Relaxed surfaces of Sr3ONF (Imm2)

Miller indices refer to the conventional cell with roughly a = 3.7 Å, b = 5.3 Å, c = 11.2 Å. A slab's termination, or an adsorbate's site, needn't be the most stable one. Unless it was free, the lattice is the bulk crystal's, which may come from another functional.

A (010) slab (5 F, 5 N, 5 O and 15 Sr atoms), relaxed in r2SCAN:
30
Lattice="3.7183 0 0 0 11.2373 0 0 0 25.8725" pbc="T T F"
Sr 1.859 9.315 7.602
F 0 3.655 7.729
Sr 1.859 5.866 7.705
O 0 0.046 7.838
Sr 1.859 1.682 7.817
N 0 7.522 7.84
Sr 0 0.124 10.338
N 1.859 1.891 10.286
Sr 0 3.717 10.295
O 1.859 5.603 10.285
Sr 0 7.363 10.317
F 1.859 9.377 10.328
O 0 0.011 12.936
Sr 1.859 1.723 12.936
F 0 3.731 12.936
Sr 1.859 5.794 12.936
N 0 7.519 12.936
Sr 1.859 9.316 12.936
Sr 0 0.124 15.534
F 1.859 9.377 15.544
N 1.859 1.891 15.587
Sr 0 3.717 15.578
O 1.859 5.603 15.587
Sr 0 7.363 15.556
O 0 0.046 18.034
N 0 7.522 18.033
Sr 1.859 1.682 18.056
F 0 3.655 18.143
Sr 1.859 5.866 18.168
Sr 1.859 9.315 18.271

A (010) slab (7 F, 7 N, 7 O and 21 Sr atoms), relaxed in r2SCAN with the first 18 atoms held:
42
Lattice="3.7183 0 0 0 11.2373 0 0 0 31.1088" pbc="T T F"
Sr 1.859 1.701 12.936
F 0 3.748 12.936
Sr 1.859 5.803 12.936
N 0 7.519 12.936
Sr 1.859 9.312 12.936
O 0 11.236 12.936
Sr 0 0.184 15.554
N 1.859 1.9 15.554
Sr 0 3.694 15.554
O 1.859 5.617 15.554
Sr 0 7.32 15.554
F 1.859 9.367 15.554
Sr 1.859 1.701 18.173
F 0 3.748 18.173
Sr 1.859 5.803 18.173
N 0 7.519 18.173
Sr 1.859 9.312 18.173
O 0 11.236 18.173
Sr 1.859 9.312 7.596
F 0 3.653 7.732
Sr 1.859 5.863 7.704
O 0 0.042 7.833
Sr 1.859 1.681 7.814
N 0 7.519 7.835
Sr 0 0.119 10.333
N 1.859 1.884 10.282
Sr 0 3.715 10.297
O 1.859 5.604 10.28
Sr 0 7.36 10.312
F 1.859 9.373 10.328
Sr 0 0.119 20.776
N 1.859 1.884 20.827
Sr 0 3.715 20.812
O 1.859 5.604 20.829
Sr 0 7.36 20.797
F 1.859 9.373 20.781
O 0 0.042 23.276
Sr 1.859 1.681 23.295
N 0 7.519 23.273
F 0 3.653 23.377
Sr 1.859 5.863 23.405
Sr 1.859 9.312 23.512
